Relaxed structures: Zn0.875Cd0.0625Mg0.0625Se/Hg0.625Zn0.375S on GaAs(001)

Each layer is strained to the substrate's lattice, and an alloy is one quasirandom cell.

Bulk Zn0.875Cd0.0625Mg0.0625Se, strained in its (001) plane (1 Cd, 1 Mg, 16 Se and 14 Zn atoms), relaxed in r2SCAN+rVV10:
32
Lattice="7.9917 0 0 0 7.9917 0 0 0 11.4933" pbc="T T T"
Zn 0.013 0.017 0.733
Zn 3.979 0.025 0.737
Zn 0.022 3.976 0.73
Cd 3.996 3.982 0.74
Se 1.997 0.01 2.174
Se 5.992 0.003 2.154
Se 1.9 3.994 2.273
Se 6.108 3.997 2.258
Zn 1.981 1.976 3.622
Zn 6.014 1.974 3.618
Zn 1.98 6.021 3.63
Zn 6.013 6.021 3.623
Se 0.008 1.986 5.042
Se 3.99 1.998 5.01
Se 3.996 5.995 5.029
Se 0.002 6.006 5.06
Zn 3.978 0.015 6.439
Zn 3.977 3.981 6.447
Zn 0.015 0.013 6.453
Zn 0.018 3.981 6.453
Se 5.998 0.041 7.816
Se 5.993 3.935 7.837
Se 1.996 4.001 7.903
Se 1.988 7.99 7.876
Zn 1.977 1.982 9.305
Zn 6.019 1.973 9.289
Zn 1.966 6.013 9.323
Mg 6.003 5.996 9.31
Se 4.002 1.9 10.67
Se 3.935 6.104 10.735
Se 7.991 1.997 10.768
Se 0.044 5.991 10.833

A superlattice of the two layers (2 Cd, 17 Hg, 1 Mg, 24 S, 24 Se and 28 Zn atoms), relaxed in r2SCAN:
96
Lattice="7.9917 0 0 0 7.9917 0 0 0 34.5681" pbc="T T T"
Cd 3.996 3.997 0.832
Zn 0.022 7.969 0.826
Zn 3.994 7.979 0.84
Zn 0.023 3.985 0.857
Se 6.005 7.977 2.239
Se 6.103 3.998 2.344
Se 2.004 7.974 2.259
Se 1.908 4.001 2.365
Zn 1.983 1.964 3.669
Zn 6.013 1.965 3.674
Zn 1.982 6.018 3.715
Zn 6.016 6.018 3.708
Se 0.01 1.983 5.08
Se 3.99 1.992 5.054
Se 0.002 6 5.122
Se 3.999 5.991 5.092
Zn 0.012 0.017 6.484
Zn 3.981 0.016 6.48
Zn 0.017 3.971 6.486
Zn 3.979 3.972 6.484
Se 6.003 0.04 7.84
Se 1.985 -0.001 7.889
Se 5.997 3.932 7.864
Se 1.994 3.993 7.922
Zn 1.971 1.976 9.311
Zn 6.021 1.97 9.304
Zn 1.97 6.013 9.314
Mg 6.037 5.995 9.315
Se 3.998 1.901 10.652
Se 3.95 6.106 10.7
Se 7.991 1.985 10.766
Se 0.06 6 10.832
Zn 0.013 0.017 12.239
Zn 3.977 0.023 12.186
Zn 0.02 3.973 12.19
Cd 3.992 3.99 12.192
Se 2.019 0.016 13.636
Se 5.966 0.005 13.614
Se 1.898 3.986 13.712
Se 6.104 3.993 13.697
Zn 1.994 1.983 15.075
Zn 5.983 1.98 15.063
Zn 1.995 6.013 15.052
Zn 5.987 6.012 15.055
Se 7.984 1.948 16.426
Se 7.99 6.049 16.414
Se 3.988 2.113 16.467
Se 3.986 5.885 16.452
Zn 3.968 4.005 18.017
Hg 3.958 7.989 18.008
Hg 0.047 4.002 18.068
Hg 0.037 7.989 18.194
S 5.849 4.005 19.38
S 2.154 4.003 19.471
S 5.946 0.003 19.603
S 2.044 0.004 19.689
Hg 5.927 2.08 21.028
Hg 5.926 5.922 21.036
Hg 2.061 2.072 21.168
Hg 2.062 5.93 21.173
S 7.942 2.146 22.576
S 7.943 5.865 22.579
S 4.049 2.012 22.744
S 4.048 6.009 22.748
Zn 4.033 0.018 23.98
Hg 7.872 0.011 23.967
Zn 4.033 4.011 23.959
Zn 7.91 4.006 23.955
S 1.981 4.002 25.061
S 2.1 0.007 25.227
S 5.969 4.008 25.304
S 5.819 0.012 25.483
Hg 2.089 2.068 26.693
Zn 5.941 2.071 26.651
Hg 2.091 5.936 26.693
Zn 5.943 5.946 26.652
S 7.868 2.047 27.932
S 7.87 5.951 27.934
S 4.148 2.16 28.152
S 4.149 5.838 28.153
Hg 7.92 0.004 29.389
Hg 4.058 0.003 29.496
Zn 4.067 3.998 29.59
Hg 7.949 3.997 29.574
S 2.126 3.989 30.899
S 1.956 7.99 30.925
S 5.884 3.988 31.034
S 6.041 7.99 31.075
Hg 1.982 1.985 32.487
Hg 1.979 5.995 32.478
Hg 6.04 1.992 32.619
Hg 6.041 5.986 32.608
S 3.971 1.874 34.073
S 3.971 6.108 34.057
S 0.05 1.998 34.168
S 0.048 5.964 34.157
